Relaxed surfaces of SbZr3O8 (P1)

Miller indices refer to the conventional cell with roughly a = 10.4 Å, b = 5.2 Å, c = 5.4 Å, alpha = 90.0°, beta = 98.0°, gamma = 90.0°. A slab's termination, or an adsorbate's site, needn't be the most stable one. Unless it was free, the lattice is the bulk crystal's, which may come from another functional.

A (20-1) slab (48 O, 6 Sb and 18 Zr atoms), relaxed in r2SCAN with the first 26 atoms held:
72
Lattice="5.2251 0 0 -0.3962 14.0404 0 0 0 26.6298" pbc="T T F"
O 3.404 7.461 11.146
O 0.762 6.252 11.492
O 0.456 13.397 11.659
Zr -0.011 4.303 12.078
Sb 4.85 11.571 12.051
O 1.117 2.133 12.201
O 3.764 2.736 12.398
O 1.296 8.827 12.357
O 3.998 9.837 12.407
Zr 4.825 0.748 12.594
Zr 4.847 7.651 12.635
O 3.677 12.743 13.123
O 4.224 5.677 13.184
O 1.506 4.277 13.404
O 1.048 11.411 13.443
Zr 2.175 2.408 14.088
Zr 1.909 9.466 14.172
O 1.111 0.392 14.266
O 3.658 0.877 14.378
O 0.763 7.6 14.506
O 3.54 8.209 14.452
Sb 2.554 5.656 14.577
Zr 2.176 12.878 14.581
O 3.364 3.83 15.138
O 2.98 10.979 15.121
O 0.722 2.621 15.484
O 0.563 3.31 7.388
O -0.124 9.584 7.422
Sb 0.145 1.456 7.941
O 2.827 12.379 8.241
O 0.957 6.13 8.429
O 3.679 6.337 8.473
Zr 4.993 7.974 8.492
Zr 4.376 11.275 8.549
Zr 4.918 4.548 8.698
O 0.312 12.792 8.77
O 4.094 2.484 9.094
O 1.564 1.198 9.319
O 3.728 9.413 9.43
O 1.327 8.25 9.739
Zr 1.9 13.118 9.922
Zr 2.22 6.085 10.049
O 1.126 4.071 10.179
O 3.649 4.555 10.45
Zr 2.652 2.487 10.596
O 1.085 10.916 10.642
O 3.578 11.682 10.568
Sb 2.449 9.383 10.853
O 3.442 0.551 10.999
O 0.468 9.759 15.655
Sb 4.782 7.905 16.011
Zr 0.032 0.727 16.099
O 1.159 5.351 16.177
O 0.679 12.667 16.165
O 3.345 13.146 16.422
O 3.839 6.265 16.468
Zr 4.475 11.158 16.682
Zr 4.775 4.139 16.831
O 3.601 9.098 16.98
O 4.154 1.953 17.349
O 0.887 7.797 17.388
O 1.496 0.754 17.512
Zr 1.923 12.716 17.979
O 3.162 4.303 18.05
Zr 1.962 5.861 18.05
O 0.682 10.983 18.237
Zr 2.069 9.246 18.286
O 3.197 11.172 18.269
O 0.498 4.715 18.552
Sb 2.726 1.811 18.739
O 2.495 7.67 19.251
O 2.752 13.963 19.269
